Relaxed structures from a DFT study of interstitial O in amorphous In-Ga-Zn oxide (In:Ga:Zn = 4:1:1)

They can include metastable forms and reference structures, such as a clean host or a free molecule. Learned potentials proposed many of the starting structures, and made any amorphous part.

A periodic cell (Ga12In48O103Zn12, charge -2), relaxed in HSE06:
175
Lattice="13.239 0 0 0 13.239 0 0 0 13.239" pbc="T T T"
O 6.913 5.465 0.286
O 11.052 5.053 0.403
O 10.675 11.02 0.404
O 8.935 7.501 0.515
O 1.681 1.953 0.688
O 5.802 8.12 0.725
O 3.467 10.015 0.724
In 0.696 3.849 0.78
O 3.829 13.235 0.839
O 11.835 8.266 0.863
O 8.615 0.051 1.034
Zn 8.497 1.997 1.025
O 6.651 11.265 0.973
O 0.426 5.971 1.065
Ga 11.861 6.498 1.081
In 3.704 7.89 1.141
In 5.215 4.496 1.161
In 0.321 9.369 1.303
In 13.007 0.833 1.387
In 4.638 11.472 1.429
O 6.815 2.717 1.824
In 7.336 7.075 1.848
O 3.611 5.787 1.97
O 4.29 2.811 2.157
O 12.547 2.781 2.156
O 8.938 5.252 2.15
Ga 7.728 12.155 2.207
In 2.84 1.12 2.279
O 11.384 0.138 2.44
In 10.769 4.126 2.404
O 1.684 8.263 2.354
In 10.878 11.391 2.529
O 1.197 13.07 2.498
O 12.768 10.559 2.722
O 9.387 2.56 2.774
O 6.178 5.505 2.904
O 11.675 5.995 2.898
Ga 5.793 1.689 3.002
O 8.933 11.067 3.047
O 1.197 4.399 3.137
Zn 3.044 3.839 3.241
In 0.957 6.433 3.168
O 4.191 8.227 3.188
In 7.718 4.068 3.331
O 7.333 8.5 3.383
O 4.732 11.011 3.396
O 6.788 13.208 3.436
O 4.385 0.593 3.689
In 10.776 1.44 3.922
In 4.484 6.266 3.977
O 10.546 8.814 4.077
O 2.223 2.11 4.162
In 0.341 12.343 4.2
In 0.166 2.953 4.295
Ga 11.236 7.123 4.271
In 2.493 8.938 4.269
In 5.601 9.236 4.334
O 13.038 7.656 4.403
O 11.254 3.524 4.518
Ga 5.539 12.181 4.549
O 6.633 2.47 4.568
In 8.633 9.555 4.607
O 11.635 11.579 4.724
O 3.998 4.397 4.801
O 2.402 6.824 4.83
In 12.452 9.632 4.785
O 12.676 1.042 4.903
O 1.199 10.422 4.93
O 8.198 5.07 5.095
O 9.603 0.381 5.198
Ga 3.268 0.804 5.214
O 6.701 10.811 5.268
O 5.536 7.333 5.484
O 1.789 12.996 5.646
Zn 5.396 3.447 5.714
O 3.844 9.67 5.691
In 7.891 1.263 5.757
O 10.817 6.468 5.899
O 4.404 12.613 5.987
In 9.945 4.581 6.07
Zn 2.737 3.479 6.218
O 4.089 2.021 6.422
O 0.803 3.112 6.369
O 8.34 8.155 6.365
O 9.205 10.648 6.373
Zn 2.684 11.188 6.353
In 10.535 12.204 6.443
In 7.198 6.362 6.465
Ga 2.142 6.414 6.638
O 12.107 9.03 6.81
In 0.381 0.84 6.91
O 8.817 2.774 6.879
O 0.421 5.908 7.046
Zn 4.608 8.381 7.035
O 6.994 13.214 7.088
O 6.054 4.424 7.175
Zn 12.21 7.092 7.158
Zn 7.31 11.09 7.169
O 3.037 4.983 7.334
O 12.413 12.291 7.349
In 9.977 8.912 7.438
O 11.343 4.093 7.538
Ga 13.173 4.203 7.623
O 2.787 7.823 7.592
In 5.003 0.573 7.695
O 8.626 5.375 7.967
O 5.814 6.939 8.124
O 5.736 9.743 8.144
O 1.773 11.056 8.058
O 9.795 0.204 8.193
In 10.443 2.33 8.219
O 1.97 1 8.278
In 13.034 10.408 8.297
O 12.305 1.527 8.352
In 7.468 3.631 8.524
In 4.614 5.233 8.628
O 10.876 10.455 8.653
O 6.281 1.76 8.967
O 11.285 7.185 8.971
O 7.796 11.352 9.105
O 4.22 12.615 9.131
In 6.856 8.32 9.187
In 7.93 0.262 9.254
O 0.546 3.99 9.327
O 8.878 8.413 9.267
In 11.517 13.001 9.347
Zn 1.867 2.541 9.455
In 1.99 12.552 9.522
In 9.672 6.045 9.614
In 2.366 7.973 9.587
O 0.421 8.734 9.571
O 8.897 2.479 9.669
In 4.877 10.791 9.703
O 3.504 3.512 9.961
O 6.115 4.462 10.014
O 3.385 6.258 10.112
In 9.413 10.328 10.123
O 13.116 11.873 10.084
O 3.326 9.591 10.313
Ga 12.189 8.009 10.396
Zn 5.219 2.646 10.465
O 10.761 4.406 10.5
O 11.217 1.504 10.788
O 1.345 1.361 10.976
In 12.771 4.614 11.013
O 10.41 12.036 11.01
O 6.242 8.018 11.117
Ga 9.964 2.852 11.194
O 8.443 5.884 11.229
O 7.701 0.087 11.335
Ga 3.172 4.812 11.264
O 11.143 9.243 11.306
O 12.795 6.647 11.473
O 2.588 12.127 11.467
Ga 12.867 1.491 11.639
In 6.324 5.955 11.582
O 5.521 11.093 11.64
O 4.742 1.303 11.722
Zn 5.848 13.013 11.738
In 12.213 11.342 11.985
O 1.573 4.767 12.149
In 2.541 10.147 12.143
O 8.477 10.161 12.107
In 2.844 0.753 12.362
O 4.605 4.871 12.398
O 12.686 3.116 12.471
Zn 1.174 6.681 12.593
O 2.484 7.972 12.638
In 6.514 9.537 12.649
In 8.996 12.23 12.563
O 12.702 0.046 12.777
O 9.125 3.1 12.782
O 0.537 10.252 12.751
In 10.082 9.037 13.139
In 9.013 5.282 13.173
